Relaxed point defects in Ce4Ca4Al4SiGe3O24 (R3)

Each is one defect in a periodic cell, named by the atoms that it adds and removes. Nearby atoms may have rearranged, and its site needn't be the most stable one. Unless it was free, the lattice is the bulk crystal's, which may come from another functional.

One interstitial H atom (Al4Ca4Ce4Ge3HO24Si, net moment 3 μB), relaxed in r2SCAN+U with the lattice free:
41
Lattice="5.2686 3.0482 4.3062 -5.3132 3.082 4.337 0.0071 -6.1345 4.3247" pbc="T T T"
Al -0.005 -0.012 3.235
O 1.227 -3.725 4.125
O 2.494 2.853 4.051
O -0.312 -1.558 4.317
O -3.818 0.601 4.258
O -1.185 1.031 4.345
Ce 5.222 3.054 4.319
O 1.446 0.466 4.351
Ge -0.007 -3.08 5.395
Ge -2.664 1.536 5.426
Ge 2.631 1.495 5.391
H 1.542 3.757 5.449
O 1.362 -2.153 6.293
Ca -0.005 -0.078 6.415
O 1.123 2.01 6.443
O 3.763 2.585 6.43
O 0.296 -4.589 6.49
O -2.418 -0.008 6.469
O -4.145 2.041 6.475
O -1.494 2.519 6.519
O 2.879 0.037 6.575
Ca -2.533 -4.431 6.712
O -1.25 -2.397 6.672
Al 2.641 -1.561 7.543
Al -2.669 -1.513 7.575
Al -0.024 3.053 7.566
O 1.135 -0.702 8.514
Ce -2.623 1.494 8.628
Ce 2.55 1.454 8.593
O -2.88 -3.034 8.689
Ce 0.028 -2.977 8.709
O -0.163 1.458 8.671
O -1.384 -0.817 8.835
O -1.194 3.913 8.767
O 3.836 -0.96 8.866
Si -0.036 0.002 9.731
O 1.322 0.77 10.635
Ca -0.033 2.979 10.739
Ca -2.625 -1.518 10.795
O 0.037 -1.435 10.829
O -1.231 0.763 10.841
